Relaxed crystal structures

Ti3Re2Au (P4/mmm), relaxed in r2SCAN:
{"group": "P4/mmm", "cell": {"a": 3.166, "c": 9.344}, "sites": [["Ti", "1a", 0, 0, 0], ["Ti", "2g", 0, 0, 0.3165], ["Re", "2h", 0.5, 0.5, 0.1676], ["Au", "1d", 0.5, 0.5, 0.5]]}

ZrTi2N (P63/mmc), relaxed in r2SCAN:
{"group": "P6_3/mmc", "cell": {"a": 3.027, "c": 15.12}, "sites": [["Ti", "4f", "1/3", "2/3", 0.076], ["Zr", "2d", "1/3", "2/3", 0.75], ["N", "2a", 0, 0, 0]]}

TiTa2Mo (F-43m), relaxed in r2SCAN:
{"group": "F-43m", "cell": {"a": 6.473}, "sites": [["Ta", "4a", 0, 0, 0], ["Ta", "4c", 0.25, 0.25, 0.25], ["Ti", "4b", 0.5, 0.5, 0.5], ["Mo", "4d", 0.75, 0.75, 0.75]]}

TiNbGa (P63/mmc), relaxed in r2SCAN:
{"group": "P6_3/mmc", "cell": {"a": 4.564, "c": 5.404}, "sites": [["Ti", "2c", "1/3", "2/3", 0.25], ["Nb", "2a", 0, 0, 0], ["Ga", "2d", "1/3", "2/3", 0.75]]}

TiNb2Mo (F-43m), relaxed in r2SCAN:
{"group": "F-43m", "cell": {"a": 6.467}, "sites": [["Nb", "4a", 0, 0, 0], ["Nb", "4c", 0.25, 0.25, 0.25], ["Ti", "4b", 0.5, 0.5, 0.5], ["Mo", "4d", 0.75, 0.75, 0.75]]}
